Relaxed surfaces of LuCoGa (Pnma)

Miller indices refer to the conventional cell with roughly a = 7.0 Å, b = 4.3 Å, c = 6.7 Å. A slab's termination, or an adsorbate's site, needn't be the most stable one. Unless it was free, the lattice is the bulk crystal's, which may come from another functional.

A (101) slab (8 Co, 8 Ga and 8 Lu atoms), relaxed in RPBE:
24
Lattice="4.3556 0 0 0 9.8379 0 0 0 23.2917" pbc="T T F"
Lu 3.267 1.137 7.713
Ga 3.267 7.97 7.691
Lu 1.089 5.801 7.812
Co 1.089 2.889 8.364
Ga 3.267 3.94 8.539
Co 1.089 8.457 8.643
Co 3.267 6.269 9.496
Ga 1.089 0.907 9.704
Co 3.267 1.973 10.27
Ga 1.089 6.948 10.63
Lu 3.267 8.955 10.603
Lu 1.089 3.892 10.745
Lu 3.267 6.007 12.547
Lu 1.089 0.944 12.689
Ga 3.267 2.952 12.661
Co 1.089 7.926 13.022
Ga 3.267 8.992 13.588
Co 1.089 3.63 13.796
Co 3.267 1.442 14.649
Ga 1.089 5.959 14.753
Co 3.267 7.01 14.927
Lu 3.267 4.098 15.479
Ga 1.089 1.929 15.601
Lu 1.089 8.762 15.579
